Relaxed crystal structures

MnPtGe (Pnma), no spin, relaxed in r2SCAN:
{"group": "Pnma", "cell": {"a": 5.33, "b": 3.969, "c": 7.65}, "sites": [["Mn", "4c", 0.0312, 0.25, 0.7144], ["Pt", "4c", 0.1718, 0.25, 0.0627], ["Ge", "4c", 0.6888, 0.25, 0.1117]]}

NiIrGe (Pnma), no spin, relaxed in r2SCAN:
{"group": "Pnma", "cell": {"a": 5.447, "b": 3.89, "c": 7.313}, "sites": [["Ir", "4c", 0.0308, 0.25, 0.7059], ["Ni", "4c", 0.1649, 0.25, 0.0681], ["Ge", "4c", 0.7312, 0.25, 0.1062]]}

Rh3Pt2Ge3 (Pbam), relaxed in r2SCAN:
{"group": "Pbam", "cell": {"a": 5.597, "b": 11.105, "c": 3.837}, "sites": [["Rh", "2c", 0, 0.5, 0], ["Rh", "4g", 0.1537, 0.2041, 0], ["Pt", "4h", 0.3251, 0.386, 0.5], ["Ge", "2a", 0, 0, 0], ["Ge", "4h", 0.4041, 0.1561, 0.5]]}

Rh3Pt2Ge3 (Pbam), no spin, relaxed in r2SCAN:
{"group": "Pbam", "cell": {"a": 5.495, "b": 11.304, "c": 3.844}, "sites": [["Rh", "2c", 0, 0.5, 0], ["Pt", "4g", 0.1714, 0.2104, 0], ["Rh", "4h", 0.3541, 0.3865, 0.5], ["Ge", "2a", 0, 0, 0], ["Ge", "4h", 0.4333, 0.1543, 0.5]]}

Ni7Pt5Ge6 (Amm2), no spin, relaxed in r2SCAN:
{"group": "Amm2", "cell": {"a": 6.945, "b": 10.902, "c": 6.317}, "sites": [["Ni", "2a", 0, 0, 0], ["Ni", "4c", 0.2434, 0, 0.3469], ["Ni", "8f", 0.2491, 0.1302, 0.7395], ["Pt", "2b", 0.5, 0, 0.9998], ["Pt", "4d", 0, 0.196, 0.4113], ["Pt", "4e", 0.5, 0.1965, 0.4104], ["Ge", "2a", 0, 0, 0.6221], ["Ge", "2b", 0.5, 0, 0.6058], ["Ge", "8f", 0.2455, 0.1643, 0.1064]]}

Rh5Pt3Ge4 (Pm), relaxed in r2SCAN:
{"group": "Pm", "cell": {"a": 5.676, "b": 3.999, "c": 7.646, "beta": 89.72}, "sites": [["Rh", "1a", 0.031, 0, 0.691], ["Rh", "1a", 0.5307, 0, 0.8114], ["Rh", "1b", 0.9704, 0.5, 0.3108], ["Rh", "1b", 0.4686, 0.5, 0.1965], ["Rh", "1a", 0.154, 0, 0.0711], ["Pt", "1a", 0.6547, 0, 0.4307], ["Pt", "1b", 0.8474, 0.5, 0.9313], ["Pt", "1b", 0.3465, 0.5, 0.5762], ["Ge", "1a", 0.7213, 0, 0.1096], ["Ge", "1a", 0.2174, 0, 0.3862], ["Ge", "1b", 0.2856, 0.5, 0.9011], ["Ge", "1b", 0.7869, 0.5, 0.611]]}
